Relaxed structures from a DFT study of one Cl2 molecule in amorphous SiO2

They can include metastable forms, forms that only their symmetry keeps from distorting, and reference structures, such as a clean host or a free molecule. Many lattices were held, and may come from another functional. Learned potentials proposed many of the starting structures, and made any amorphous part.

A cell of the film with one added Cl2 (2 Cl, 72 O and 36 Si atoms), relaxed in r2SCAN+rVV10:
110
Lattice="11.3752 -0.1831 0.0838 -0.1831 11.777 0.3769 0.0838 0.3769 11.9592" pbc="T T T"
O 2.421 0.165 0.33
Si 6.572 1.874 0.255
Si 2.957 10.503 0.497
Si 1.801 1.608 0.723
O 10.887 10.875 0.673
O 5.262 1.694 1.191
O 7.771 2.357 1.204
Si 3.941 5.631 1.333
O 0.372 1.689 1.463
O 4.578 4.19 1.663
O 2.803 2.304 1.774
Si 9.663 5.66 1.769
O 5.008 6.691 1.898
O 3.543 9.977 1.891
O 2.488 5.83 1.992
O 9.136 9.647 1.976
Si 4.333 2.662 2.103
O 11.232 5.486 2.125
Si 10.596 10.302 2.169
O 8.813 4.429 2.378
O 9.127 7.02 2.407
O 6.87 8.42 2.416
Si 8.323 2.911 2.607
O 0.281 9.358 2.554
Si 8.451 8.42 2.74
Si 10.973 1.255 2.937
Si 1.189 5.848 2.943
O 9.538 1.941 2.973
Si 5.698 7.513 3.073
O 10.613 11.422 3.349
Si 3.757 9.783 3.461
O 4.648 2.515 3.687
O 7.232 2.814 3.801
O 1.148 7.232 3.787
O 4.598 8.445 3.781
Si 0.939 8.829 3.945
O 1.312 4.597 3.969
O 4.614 11.035 4.022
O 0.407 2.084 4.1
O 6.34 6.564 4.213
O 2.333 9.616 4.193
O 8.745 8.673 4.297
Si 5.93 2.388 4.679
Si 0.411 3.551 4.804
O 10.284 3.987 5
O 7.089 10.536 5.056
O 0.014 9.178 5.202
O 5.977 0.886 5.281
Si 5.598 11.106 5.307
O 8.63 6.055 5.374
Si 7.128 6.643 5.626
Si 8.037 9.345 5.57
O 5.835 3.312 6.004
Si 9.433 4.836 6.079
O 7.167 8.145 6.234
O 0.984 3.367 6.298
O 4.978 10.146 6.451
O 9.204 9.842 6.556
O 6.406 5.729 6.735
Si 10.75 9.374 6.71
O 8.314 3.877 6.75
Si 6.737 4.169 7.037
O 10.443 5.434 7.185
O 2.697 11.038 7.157
O 0.108 10.802 7.322
O 2.98 8.426 7.362
Si 3.756 9.863 7.454
Si 0.648 2.574 7.647
O 10.833 8.059 7.633
O 1.542 1.244 7.727
O 10.451 1.904 7.849
Si 1.405 11.423 8.045
O 1.338 6.458 8.056
Si 11.104 6.555 8.139
Cl 5.002 1.299 8.409
O 6.493 3.936 8.605
Si 2.525 7.431 8.58
O 0.924 3.529 8.927
O 4.312 9.912 8.95
O 3.852 6.699 9.149
O 8.366 0.917 9.315
Si 9.944 1.265 9.251
O 1.625 10.789 9.519
O 10.392 6.487 9.588
Cl 3.793 2.205 9.688
O 1.828 8.206 9.83
O 10.587 11.684 9.96
Si 6.905 4.523 10.059
O 6.495 10.632 10.139
O 8.515 4.75 10.178
O 6.134 5.931 10.299
Si 0.359 3.371 10.443
Si 5.064 9.928 10.354
O 10.414 2.232 10.474
Si 4.789 6.818 10.476
Si 1.262 9.546 10.493
Si 9.855 5.493 10.736
O 5.189 8.367 10.801
Si 7.514 11.677 10.798
O 11.027 9.321 10.853
O 6.425 3.408 11.117
O 11.137 4.559 11.102
Si 10.296 10.722 11.238
O 1.612 2.837 11.324
O 8.693 10.732 11.396
O 4.267 10.87 11.404
O 7.003 0.821 11.548
O 3.913 6.229 11.703
O 1.975 9.79 11.918
O 9.5 6.201 12.137

A cell of the film with one added Cl2 (2 Cl, 72 O and 36 Si atoms), relaxed in r2SCAN+rVV10:
110
Lattice="11.3752 -0.1831 0.0838 -0.1831 11.777 0.3769 0.0838 0.3769 11.9592" pbc="T T T"
O 2.484 0.197 0.249
Si 6.56 1.853 0.261
Si 2.961 10.501 0.493
Si 1.851 1.621 0.688
O 10.857 10.815 0.694
O 7.81 2.397 1.103
O 5.304 1.685 1.268
Si 3.945 5.64 1.316
O 0.419 1.635 1.425
O 4.567 4.188 1.627
Si 9.649 5.713 1.724
O 2.829 2.281 1.787
O 5.012 6.677 1.925
O 3.483 9.979 1.911
O 2.482 5.837 1.96
O 9.056 9.676 2.029
Si 4.349 2.675 2.127
O 11.217 5.587 2.103
Si 10.546 10.274 2.196
O 8.834 4.447 2.307
O 9.037 7.038 2.365
Si 8.362 2.923 2.517
O 6.801 8.446 2.546
O 0.192 9.299 2.6
Si 8.397 8.429 2.787
Si 10.999 1.24 2.889
O 9.582 1.958 2.868
Si 1.183 5.862 2.915
Si 5.629 7.5 3.141
O 10.61 11.414 3.352
Si 3.698 9.774 3.478
O 4.674 2.578 3.715
O 7.269 2.783 3.7
O 1.194 7.221 3.807
O 4.469 8.394 3.802
O 1.276 4.569 3.895
Si 0.906 8.808 3.977
O 4.612 10.991 4.016
O 0.404 2.068 4.069
O 2.266 9.662 4.208
O 6.225 6.551 4.306
O 8.766 8.634 4.337
Si 6.005 2.375 4.634
Si 0.378 3.54 4.755
O 10.26 4 4.918
O 7.089 10.48 5.064
O 6.014 0.865 5.204
O 8.57 6.016 5.29
O -0.001 9.103 5.262
Si 5.607 11.082 5.292
Si 8.049 9.31 5.605
Si 7.099 6.611 5.668
O 6.04 3.265 5.975
Si 9.469 4.883 6.015
Cl 3.455 5.424 6.008
O 0.888 3.35 6.273
O 7.186 8.109 6.28
O 4.97 10.153 6.454
O 9.206 9.838 6.588
O 8.456 3.92 6.831
O 6.483 5.681 6.829
Si 10.762 9.404 6.752
O 10.524 5.595 7.001
Si 6.859 4.117 7.069
O 2.733 11.144 7.187
O 0.133 10.881 7.262
O 2.928 8.513 7.388
Cl 3.594 4.121 7.485
Si 3.748 9.925 7.468
Si 0.612 2.598 7.658
O 1.548 1.296 7.81
O 10.874 8.158 7.767
O 10.436 1.883 7.886
O 1.338 6.497 8.086
Si 11.111 6.598 8.117
Si 1.408 11.475 8.052
O 6.573 3.783 8.612
Si 2.522 7.479 8.592
O 0.866 3.587 8.919
O 4.304 9.974 8.964
O 3.872 6.763 9.123
Si 9.957 1.254 9.299
O 8.373 0.95 9.393
O 10.32 6.38 9.506
O 1.592 10.774 9.499
O 1.848 8.207 9.879
O 10.558 11.643 9.98
Si 6.885 4.438 10.063
O 6.487 10.687 10.1
O 6.114 5.859 10.23
O 8.485 4.665 10.27
Si 5.093 9.925 10.346
Si 4.824 6.819 10.439
O 10.474 2.198 10.516
Si 0.38 3.388 10.46
Si 1.244 9.548 10.498
Si 9.83 5.461 10.732
O 5.284 8.358 10.742
Si 7.513 11.674 10.828
O 11.012 9.284 10.858
O 6.31 3.342 11.101
O 11.12 4.553 11.137
O 1.661 2.881 11.312
Si 10.269 10.675 11.254
O 8.664 10.685 11.409
O 4.3 10.812 11.441
O 6.982 0.779 11.596
O 3.95 6.272 11.688
O 1.948 9.823 11.92
O 9.511 6.268 12.088

A cell of the film with one added Cl2 (2 Cl, 72 O and 36 Si atoms), relaxed in r2SCAN+rVV10:
110
Lattice="11.3752 -0.1831 0.0838 -0.1831 11.777 0.3769 0.0838 0.3769 11.9592" pbc="T T T"
Si 6.536 1.909 0.275
O 2.422 0.16 0.381
Si 2.932 10.494 0.515
Si 1.79 1.613 0.723
O 10.958 10.88 0.663
O 5.239 1.706 1.221
O 7.726 2.464 1.195
Si 3.94 5.652 1.324
O 0.352 1.703 1.454
O 4.574 4.207 1.639
O 2.777 2.336 1.775
Si 9.724 5.619 1.809
O 5.051 6.707 1.813
O 9.24 9.576 1.912
O 3.521 9.926 1.891
Si 4.307 2.691 2.11
O 11.293 5.441 2.147
O 2.538 5.867 2.075
Si 10.67 10.284 2.153
O 6.948 8.39 2.347
O 8.869 4.41 2.444
O 9.204 6.984 2.449
Si 8.311 2.911 2.622
O 0.366 9.367 2.578
Si 8.521 8.394 2.707
Si 10.948 1.24 2.918
O 9.485 1.873 2.948
Si 1.221 5.832 2.995
Si 5.756 7.503 2.998
O 10.628 11.403 3.331
Si 3.791 9.75 3.453
O 4.622 2.563 3.697
O 4.683 8.438 3.738
O 7.217 2.826 3.813
O 1.13 7.209 3.845
O 1.341 4.572 4.009
Si 0.978 8.814 3.982
O 4.633 11.028 3.974
O 0.373 2.074 4.084
O 6.382 6.524 4.126
O 2.399 9.549 4.24
O 8.785 8.716 4.255
Si 5.906 2.4 4.681
Si 0.408 3.527 4.81
O 10.284 3.971 4.999
O 7.099 10.561 5.038
O 5.948 0.889 5.249
O 0.046 9.179 5.23
O 8.647 6.057 5.342
Si 5.597 11.113 5.275
Si 8.055 9.367 5.52
Si 7.136 6.623 5.553
O 5.818 3.292 6.027
Si 9.433 4.835 6.064
O 7.155 8.146 6.125
O 0.976 3.319 6.302
O 4.957 10.144 6.399
O 9.21 9.84 6.53
O 8.304 3.895 6.743
O 6.395 5.73 6.667
Si 10.754 9.374 6.727
Si 6.725 4.179 7.027
O 10.445 5.444 7.156
O 2.703 11.105 7.169
O 0.114 10.809 7.329
O 2.984 8.493 7.404
Si 3.764 9.927 7.452
Si 0.628 2.571 7.67
O 10.81 8.067 7.669
O 1.533 1.253 7.824
O 10.431 1.894 7.847
O 1.342 6.487 7.992
Si 11.104 6.546 8.129
Si 1.401 11.434 8.071
O 6.469 3.955 8.594
Si 2.506 7.45 8.567
Cl 7.59 8.088 8.695
O 0.884 3.556 8.93
O 4.369 10.063 8.922
O 3.815 6.685 9.125
Si 9.924 1.243 9.244
O 8.339 0.931 9.334
O 1.625 10.761 9.526
O 10.447 6.389 9.592
O 1.8 8.184 9.838
O 10.559 11.648 9.925
Si 6.849 4.522 10.068
O 8.459 4.762 10.226
O 6.485 10.661 10.236
O 6.029 5.894 10.337
Si 5.038 9.969 10.365
O 10.418 2.182 10.475
Si 0.351 3.338 10.454
Si 4.711 6.824 10.475
Si 1.245 9.529 10.504
Cl 8.128 8.037 10.601
Si 9.842 5.454 10.76
O 5.067 8.392 10.773
O 11.013 9.32 10.872
Si 7.512 11.718 10.856
O 6.343 3.379 11.086
O 11.094 4.49 11.153
O 1.616 2.792 11.3
Si 10.307 10.739 11.251
O 4.228 10.905 11.41
O 8.718 10.839 11.48
O 6.999 0.852 11.606
O 3.818 6.257 11.703
O 1.962 9.775 11.926
O 9.548 6.159 12.183

A cell of the film with one added Cl2 (2 Cl, 72 O and 36 Si atoms), relaxed in r2SCAN+rVV10:
110
Lattice="11.3752 -0.1831 0.0838 -0.1831 11.777 0.3769 0.0838 0.3769 11.9592" pbc="T T T"
O 2.507 0.2 0.167
Si 6.627 1.83 0.324
Si 2.967 10.492 0.403
Si 1.947 1.624 0.703
O 10.86 10.774 0.678
O 7.899 2.398 1.12
Si 3.945 5.649 1.239
O 5.389 1.714 1.35
O 0.478 1.675 1.371
O 4.456 4.143 1.456
Si 9.724 5.731 1.685
O 5.105 6.58 1.849
O 3.458 9.931 1.814
O 2.893 2.126 1.906
O 2.519 5.888 1.95
Si 4.375 2.694 2.14
O 11.274 5.534 2.109
O 9.038 9.767 2.127
O 9.168 7.115 2.248
Si 10.556 10.314 2.205
O 8.852 4.514 2.294
Si 8.424 2.98 2.523
O 6.844 8.379 2.509
O 0.194 9.327 2.587
Si 8.435 8.427 2.768
Si 11.09 1.306 2.857
O 9.677 2.048 2.879
Si 1.234 5.878 2.926
Si 5.655 7.434 3.073
O 10.681 11.483 3.326
Si 3.714 9.717 3.371
O 4.725 2.76 3.719
O 7.32 2.866 3.7
O 4.457 8.319 3.673
O 1.191 7.246 3.788
Si 0.925 8.831 3.949
O 4.677 10.912 3.855
O 0.506 2.126 4.037
O 1.366 4.628 3.962
O 2.305 9.657 4.152
O 6.203 6.482 4.257
O 8.768 8.514 4.337
Si 6.046 2.4 4.599
Si 0.456 3.571 4.784
O 10.321 3.999 4.931
O 6.005 0.837 4.971
O 7.101 10.386 4.997
O 0.022 9.137 5.231
Si 5.63 11.04 5.152
O 8.54 5.952 5.256
Cl 9.1 0.976 5.489
Si 7.061 6.535 5.624
Si 8.027 9.207 5.582
O 6.072 3.138 6.035
Si 9.485 4.874 6.003
O 7.123 8.031 6.245
O 0.943 3.358 6.311
O 4.945 10.166 6.326
O 9.183 9.67 6.596
Si 10.769 9.386 6.727
O 6.421 5.597 6.764
O 8.484 3.928 6.856
O 10.54 5.643 6.945
Cl 8.082 0.465 7.098
Si 6.875 4.068 7.079
O 2.682 11.079 7.083
O 0.06 10.921 7.209
O 3.021 8.476 7.366
Si 3.768 9.928 7.386
Si 0.704 2.611 7.711
O 1.567 1.256 7.772
O 11.013 8.171 7.759
O 1.408 6.452 8.013
Si 1.383 11.441 7.972
O 10.513 2.003 8.077
Si 11.182 6.595 8.072
Si 2.59 7.428 8.545
O 6.581 3.784 8.629
O 4.395 10.084 8.85
O 1.128 3.566 8.954
O 3.937 6.694 9.063
O 1.576 10.699 9.394
Si 10.089 1.303 9.48
O 10.373 6.368 9.45
O 8.505 1.118 9.776
O 1.9 8.154 9.831
O 10.552 11.6 9.992
Si 6.941 4.407 10.085
O 6.538 10.812 10.086
Si 5.155 9.979 10.248
O 8.555 4.633 10.252
O 6.163 5.83 10.28
Si 4.883 6.831 10.385
Si 1.253 9.494 10.42
Si 0.62 3.43 10.496
O 5.359 8.39 10.582
O 10.811 2.137 10.663
Si 9.913 5.438 10.683
O 11.025 9.224 10.816
Si 7.568 11.685 10.968
O 6.404 3.279 11.113
O 11.243 4.581 11.06
Si 10.281 10.604 11.247
O 1.896 3.032 11.411
O 8.675 10.587 11.434
O 4.312 10.798 11.359
O 3.95 6.379 11.631
O 6.987 0.692 11.776
O 1.947 9.826 11.831
O 9.604 6.236 12.045

A cell of the film with one added Cl2 (2 Cl, 72 O and 36 Si atoms), relaxed in r2SCAN+rVV10:
110
Lattice="11.3752 -0.1831 0.0838 -0.1831 11.777 0.3769 0.0838 0.3769 11.9592" pbc="T T T"
O 2.369 0.136 0.254
Si 6.5 1.902 0.281
Si 1.833 1.642 0.532
Si 2.887 10.455 0.53
O 10.858 10.86 0.553
O 0.322 1.885 1.061
O 5.205 1.626 1.208
O 7.545 2.743 1.162
Si 3.94 5.6 1.359
O 4.544 4.136 1.649
O 2.753 2.255 1.711
Si 9.677 5.736 1.798
O 5.036 6.617 1.948
O 3.52 10.023 1.933
O 2.483 5.787 2.016
Si 4.271 2.613 2.092
O 9.102 9.821 2.086
Si 10.565 10.499 2.11
O 11.216 5.399 2.199
O 9.359 7.221 2.299
O 6.942 8.347 2.387
O 8.632 4.712 2.501
Si 10.932 1.607 2.557
Si 8.187 3.159 2.574
O 0.302 9.695 2.65
O 10.716 0.012 2.684
O 9.481 2.236 2.672
Si 8.509 8.495 2.755
Si 1.186 5.944 2.96
Si 5.761 7.475 3.077
Si 3.817 9.78 3.479
O 0.458 2.585 3.552
O 1.128 7.428 3.567
O 4.58 2.473 3.68
O 7.175 2.868 3.807
O 4.666 8.439 3.752
Si 0.957 8.979 3.946
O 4.711 11.02 4.009
O 1.314 4.931 4.222
O 6.402 6.553 4.241
O 8.722 8.656 4.341
O 2.415 9.627 4.264
Si 5.871 2.394 4.668
Si 0.385 3.703 4.709
Cl 1.252 0.235 4.823
O 10.219 4.013 4.951
O 7.144 10.559 5.196
O 5.981 0.899 5.275
O 0.049 9.163 5.253
Si 5.63 11.11 5.342
Cl 10.76 0.438 5.441
O 8.666 6.1 5.523
Si 8.056 9.315 5.65
Si 7.134 6.644 5.683
O 5.728 3.311 5.994
O 0.89 3.163 6.149
Si 9.404 4.782 6.11
O 7.127 8.145 6.285
O 4.916 10.154 6.433
O 8.236 3.817 6.676
O 6.373 5.71 6.749
O 9.239 9.725 6.659
Si 10.772 9.193 6.793
Si 6.675 4.137 7.011
O 10.476 5.174 7.256
O 2.95 8.43 7.401
O 2.747 11.079 7.415
O 10.715 7.776 7.522
Si 3.769 9.846 7.513
Si 0.533 2.519 7.575
O 0.231 10.398 7.619
O 1.346 1.147 7.813
O 10.317 1.94 7.876
O 1.344 6.409 8.126
Si 11.092 6.364 8.167
Si 1.384 11.337 8.245
O 6.463 3.867 8.574
Si 2.515 7.421 8.618
O 0.891 3.542 8.785
O 4.424 9.819 8.963
O 3.86 6.715 9.183
Si 9.921 1.221 9.274
O 8.335 0.983 9.482
O 10.339 6.347 9.597
O 1.63 10.838 9.771
O 10.433 11.538 9.833
O 1.83 8.214 9.862
Si 6.849 4.416 10.049
O 6.424 10.748 10.247
Si 0.467 3.321 10.344
O 8.465 4.599 10.262
O 6.117 5.845 10.309
Si 5.077 9.888 10.41
O 10.608 2.073 10.467
Si 4.814 6.794 10.503
Si 1.237 9.498 10.604
Si 9.835 5.352 10.764
O 5.279 8.328 10.843
O 10.989 9.228 10.857
Si 7.51 11.696 10.934
O 6.252 3.25 10.998
O 1.832 2.848 11.094
O 11.149 4.44 11.069
Si 10.236 10.634 11.172
O 8.643 10.638 11.421
O 4.176 10.769 11.419
O 3.921 6.241 11.734
O 7.121 0.825 11.769
O 1.908 9.68 12.062
O 9.534 6.099 12.157

A cell of the film with one added Cl2 (2 Cl, 72 O and 36 Si atoms), relaxed in r2SCAN+rVV10:
110
Lattice="11.7281 0.0129 -0.0083 0.0129 11.4017 0.174 -0.0083 0.174 11.5722" pbc="T T T"
Si 3.398 1.827 0.227
Si 11.467 8.777 0.22
Si 2.364 10.302 0.244
O 2.466 0.515 0.253
O 3.645 5.276 0.407
Si 5.25 5.382 0.513
O 0.791 9.959 0.516
O 8.783 6.437 0.846
O 7.84 11.147 0.943
O 11.37 3.279 1.028
O 3.224 9.46 1.341
O 10.858 8.03 1.533
O 5.852 9.433 1.546
O 3.828 2.443 1.669
Si 9.363 7.49 1.934
Si 7.336 9.969 1.932
O 8.361 8.741 2.037
O 5.487 5.639 2.097
Si 4.47 9.84 2.302
Si 0.069 3.669 2.537
O 4.373 11.423 2.48
Si 4.502 1.513 2.817
O 1.601 3.251 2.784
O 11.652 5.273 2.893
O 6.086 1.766 3.044
Cl 0.594 10.97 3.224
O 8.704 1.374 3.334
O 9.487 6.688 3.336
O 7.178 10.667 3.387
O 10.808 2.865 3.485
Si 4.918 5.554 3.624
Si 7.238 0.798 3.685
O 3.836 4.37 3.775
O 4.448 9.291 3.807
Si 2.707 3.233 3.971
Si 10.814 6.057 4.039
O 3.562 1.843 4.095
Si 9.409 2.572 4.174
O 8.316 3.781 4.165
O 4.148 6.836 4.227
O 6.249 5.41 4.524
O 11.512 7.312 4.81
Cl 0.65 0.096 4.963
Si 4.103 8.255 4.984
Si 7.303 4.456 5.246
O 10.494 4.989 5.232
O 7.024 0.797 5.278
O 1.834 3.375 5.319
O 2.63 8.625 5.556
O 9.703 2.144 5.698
O 6.431 3.3 5.967
O 9.616 8.846 5.971
Si 10.924 7.912 6.211
O 5.111 8.332 6.258
O 8.168 5.268 6.357
Si 6.658 1.794 6.489
Si 9.761 5.282 6.668
Si 2.067 3.7 6.868
O 2.264 5.31 6.943
O 9.34 11.16 6.891
Si 9.355 1.313 7.038
O 0.405 8.657 6.973
Si 2.011 8.814 7.039
O 5.31 1.242 7.134
O 10.32 6.716 7.133
O 7.198 9.563 7.128
Si 8.814 9.669 7.115
O 3.382 2.986 7.421
O 7.886 1.779 7.549
Si 5.812 8.86 7.622
O 2.382 10.227 7.736
O 0.834 3.232 7.786
O 10.104 4.208 7.81
O 2.712 7.676 7.993
O 10.492 1.641 8.132
Si 4.371 2.006 8.195
Si 2.243 6.168 8.303
Si 11.107 3.107 8.438
O 4.872 9.899 8.462
O 9.311 9.155 8.576
O 6.148 7.634 8.651
O 0.717 6.24 8.838
O 3.561 0.792 8.899
Si 3.459 10.58 8.908
O 5.324 2.93 9.144
O 3.091 5.385 9.443
O 11.194 3.264 10.035
O 7.902 6.111 9.985
O 8.49 11.205 10.046
Si 6.83 7.338 10.095
Si 8.881 9.626 10.056
O 2.894 10.058 10.341
Si 0.274 6.411 10.374
O 10.44 6.177 10.458
O 7.626 8.703 10.553
O 7.328 2.036 10.711
Si 5.892 2.744 10.658
O 2.694 3.194 10.941
Si 2.633 4.816 10.906
O 0.579 7.906 10.893
O 10.154 9.493 11.024
Si 8.334 0.846 11.117
Si 9.034 5.739 11.081
O 4.865 1.626 11.241
O 1.151 5.361 11.243
O 5.772 6.833 11.222
Si 10.345 3.094 11.405
O 9.112 4.164 11.418
O 9.726 1.596 11.505
O 5.881 4.164 11.472

A cell of the film with one added Cl2 (2 Cl, 72 O and 36 Si atoms), relaxed in r2SCAN+rVV10:
110
Lattice="11.7281 0.0129 -0.0083 0.0129 11.4017 0.174 -0.0083 0.174 11.5722" pbc="T T T"
Si 11.45 8.802 0.148
Si 3.376 1.858 0.249
Si 2.356 10.349 0.208
O 2.429 0.558 0.273
O 3.625 5.319 0.442
Si 5.237 5.404 0.511
O 0.8 9.951 0.454
O 8.721 6.394 0.841
O 7.846 11.151 0.944
O 11.338 3.285 1.028
O 3.295 9.538 1.25
O 10.808 7.985 1.405
O 5.871 9.427 1.559
O 3.866 2.459 1.681
Si 9.342 7.462 1.893
Si 7.352 9.966 1.933
O 8.369 8.733 2.03
O 5.508 5.651 2.091
Si 4.485 9.86 2.287
Si 0.069 3.655 2.531
O 4.406 11.44 2.5
O 1.613 3.256 2.75
Si 4.527 1.528 2.836
O 11.639 5.247 2.921
Cl 1.597 7.954 2.894
O 6.11 1.771 3.087
O 8.733 1.343 3.345
O 9.492 6.679 3.305
O 7.191 10.658 3.391
O 10.844 2.82 3.489
Cl 0.895 9.704 3.492
Si 4.954 5.546 3.622
Si 7.262 0.784 3.701
O 3.835 4.392 3.753
O 4.4 9.29 3.787
Si 2.71 3.253 3.95
O 3.562 1.862 4.098
Si 10.779 6.025 4.056
Si 9.447 2.533 4.189
O 8.345 3.731 4.195
O 4.23 6.831 4.26
O 6.285 5.353 4.504
O 11.452 7.251 4.878
Si 4.133 8.257 4.992
O 10.458 4.956 5.247
O 7.069 0.766 5.298
O 1.822 3.412 5.29
Si 7.319 4.409 5.261
O 2.672 8.558 5.624
O 9.781 2.095 5.701
O 6.44 3.258 5.978
O 9.588 8.813 6.002
O 5.163 8.375 6.242
Si 10.89 7.878 6.265
O 8.156 5.225 6.389
Si 6.703 1.761 6.509
Si 9.748 5.25 6.695
Si 2.092 3.713 6.842
O 2.298 5.321 6.948
O 9.402 11.139 6.909
O 0.394 8.637 6.978
Si 9.417 1.293 7.053
Si 2.002 8.79 7.073
Si 8.815 9.673 7.137
O 5.361 1.212 7.167
O 10.286 6.684 7.186
O 7.199 9.632 7.157
O 3.433 2.994 7.328
O 7.946 1.77 7.549
Si 5.816 8.909 7.624
O 2.361 10.234 7.707
O 0.88 3.234 7.786
O 10.123 4.167 7.816
O 2.675 7.676 8.069
O 10.549 1.62 8.151
Si 4.385 2.022 8.161
Si 2.233 6.151 8.325
Si 11.155 3.093 8.444
O 4.851 9.936 8.442
O 9.294 9.143 8.595
O 6.145 7.681 8.653
O 3.523 0.835 8.845
O 0.693 6.165 8.826
Si 3.434 10.621 8.869
O 5.314 2.955 9.125
O 3.076 5.38 9.476
O 11.232 3.266 10.041
O 7.871 6.113 9.965
O 8.418 11.219 10.024
Si 6.817 7.354 10.094
Si 8.853 9.65 10.059
Si 0.237 6.419 10.349
O 2.871 10.121 10.301
O 10.407 6.18 10.455
Si 5.861 2.762 10.646
O 7.627 8.702 10.579
O 7.292 2.046 10.729
O 0.525 7.946 10.768
Si 2.604 4.855 10.95
O 2.65 3.236 11.004
O 10.142 9.598 11.008
Si 8.307 0.854 11.105
Si 8.998 5.726 11.06
O 4.818 1.648 11.208
O 5.75 6.851 11.212
O 1.128 5.428 11.278
Si 10.339 3.091 11.384
O 9.096 4.147 11.37
O 9.712 1.595 11.465
O 5.845 4.183 11.459

A cell of the film with one added Cl2 (2 Cl, 72 O and 36 Si atoms), relaxed in r2SCAN+rVV10:
110
Lattice="11.7281 0.0129 -0.0083 0.0129 11.4017 0.174 -0.0083 0.174 11.5722" pbc="T T T"
Si 3.389 1.851 0.147
O 2.453 0.545 0.192
Si 11.459 8.8 0.151
Si 2.345 10.332 0.178
O 3.639 5.293 0.339
Si 5.245 5.397 0.44
O 0.781 9.978 0.442
O 8.764 6.453 0.776
O 11.37 3.291 0.945
O 7.827 11.166 0.857
O 3.214 9.493 1.274
O 10.848 8.036 1.455
O 5.847 9.446 1.477
O 3.83 2.472 1.587
Si 9.351 7.507 1.858
Si 7.329 9.992 1.853
O 5.49 5.651 2.024
O 8.362 8.77 1.968
O 4.378 0.046 2.231
Si 4.465 9.861 2.229
Si 0.069 3.7 2.447
Si 4.502 1.542 2.732
O 1.615 3.331 2.692
O 11.622 5.301 2.796
O 6.078 1.807 2.982
O 8.697 1.412 3.232
O 9.467 6.712 3.266
O 7.176 10.701 3.304
O 10.827 2.878 3.402
Si 7.239 0.833 3.602
Si 4.937 5.572 3.557
O 3.867 4.377 3.723
O 4.439 9.313 3.735
Cl 1.32 0.115 3.819
Cl 11.29 10.639 3.838
Si 2.704 3.272 3.89
O 3.533 1.856 4.001
Si 10.799 6.077 3.957
Si 9.43 2.579 4.093
O 8.34 3.79 4.116
O 4.163 6.852 4.157
O 6.275 5.431 4.446
O 11.502 7.329 4.727
Si 4.103 8.273 4.912
O 7.043 0.826 5.198
O 1.828 3.397 5.237
Si 7.321 4.477 5.182
O 10.5 5.005 5.151
O 2.626 8.631 5.483
O 9.751 2.11 5.601
O 6.442 3.325 5.904
O 9.58 8.829 5.905
Si 10.919 7.931 6.129
O 5.106 8.356 6.189
O 8.183 5.295 6.291
Si 6.68 1.816 6.415
Si 9.778 5.298 6.593
Si 2.072 3.716 6.788
O 9.353 11.152 6.827
O 2.26 5.327 6.87
O 0.393 8.706 6.871
Si 9.384 1.31 6.955
Si 2.002 8.836 6.961
O 5.335 1.258 7.064
O 10.35 6.725 7.061
O 7.186 9.591 7.068
Si 8.803 9.671 7.053
O 3.4 3.004 7.315
O 7.92 1.8 7.459
Si 5.802 8.883 7.557
O 0.852 3.243 7.72
O 10.12 4.21 7.721
O 2.381 10.248 7.656
O 2.687 7.695 7.922
O 10.511 1.645 8.055
Si 4.378 2.027 8.108
Si 2.229 6.184 8.231
Si 11.12 3.113 8.36
O 4.861 9.918 8.399
O 9.298 9.15 8.512
O 6.139 7.653 8.581
O 3.558 0.82 8.81
O 0.705 6.25 8.769
Si 3.448 10.606 8.835
O 5.32 2.956 9.063
O 3.083 5.409 9.373
O 7.892 6.128 9.913
O 11.192 3.282 9.956
Si 6.821 7.355 10.025
Si 8.871 9.639 9.988
O 8.48 11.219 9.963
Si 0.263 6.433 10.305
O 2.882 10.098 10.272
O 10.43 6.196 10.391
O 7.614 8.72 10.489
O 7.319 2.053 10.627
Si 5.884 2.764 10.577
Si 2.624 4.841 10.837
O 0.565 7.93 10.814
O 2.683 3.218 10.866
Si 8.326 0.863 11.031
Si 9.023 5.756 11.01
O 10.14 9.515 10.96
O 4.853 1.647 11.156
O 1.143 5.387 11.177
O 5.762 6.85 11.151
Si 10.34 3.11 11.324
O 9.107 4.18 11.344
O 9.718 1.612 11.419
O 5.875 4.181 11.397
